Relaxed point defects in LiAlGeTe4 (I-4)

Each is one defect in a periodic cell, named by the atoms that it adds and removes. Nearby atoms may have rearranged, and its site needn't be the most stable one. Unless it was free, the lattice is the bulk crystal's, which may come from another functional.

One Te vacancy (Al9Ge9Li9Te35), relaxed in r2SCAN+rVV10:
62
Lattice="0 0 11.3526 9.2768 9.2768 -5.6763 -9.2768 9.2768 5.6763" pbc="T T T"
Te 7.521 10.753 -4.172
Te 4.627 10.664 -1.547
Te 7.768 7.925 -1.411
Ge 3.064 9.266 -0.013
Li 0.028 6.138 0.05
Te 1.725 4.205 1.139
Te 4.459 7.723 1.535
Te 1.678 10.82 1.541
Te -1.627 13.988 1.546
Te 4.451 13.984 1.525
Te -1.716 7.748 1.567
Al 0.015 3.008 2.725
Al 0.023 9.251 2.849
Al 6.106 9.315 2.829
Al 0.019 15.579 2.854
Te -1.521 4.73 4.037
Te 4.601 4.757 4.073
Te 1.551 7.485 4.095
Te -4.658 7.712 4.118
Te -1.482 11.004 4.109
Te 4.547 11.001 4.125
Te -4.696 13.667 4.07
Te 1.584 13.913 4.19
Ge -6.196 11.785 5.193
Li -3.133 3.141 5.649
Li 9.15 9.241 5.566
Ge -0.021 6.102 5.661
Ge 6.136 6.158 5.663
Ge -6.208 6.268 5.652
Li 3.051 9.233 5.682
Li -2.945 9.251 5.671
Ge 0.033 12.422 5.672
Ge 6.132 12.366 5.674
Li -3.152 15.392 5.652
Ge -0.011 0.143 5.81
Te -4.712 10.72 7.111
Te 1.405 4.58 7.231
Te -1.373 7.679 7.246
Te -7.598 7.864 7.17
Te 1.385 10.843 7.236
Te -1.405 13.93 7.223
Te -1.477 1.675 7.314
Te 4.769 7.703 7.252
Al -3.132 12.345 8.432
Al 3.067 6.143 8.524
Al 3.081 12.37 8.542
Al -3.158 6.229 8.556
Te -1.633 16.84 9.741
Te -1.611 4.533 9.832
Te 1.513 7.866 9.792
Te -7.735 10.686 9.829
Te -1.611 10.664 9.8
Te 1.538 14.11 9.78
Te -4.722 7.878 9.897
Li -6.168 12.378 11.34
Li -0.011 12.379 11.319
Ge -3.158 9.31 11.406
Li -6.284 6.342 11.628
Te -4.5 4.637 12.946
Te -4.368 11.047 12.975
Te -7.795 8.181 13.249
Al -6.061 9.75 14.535
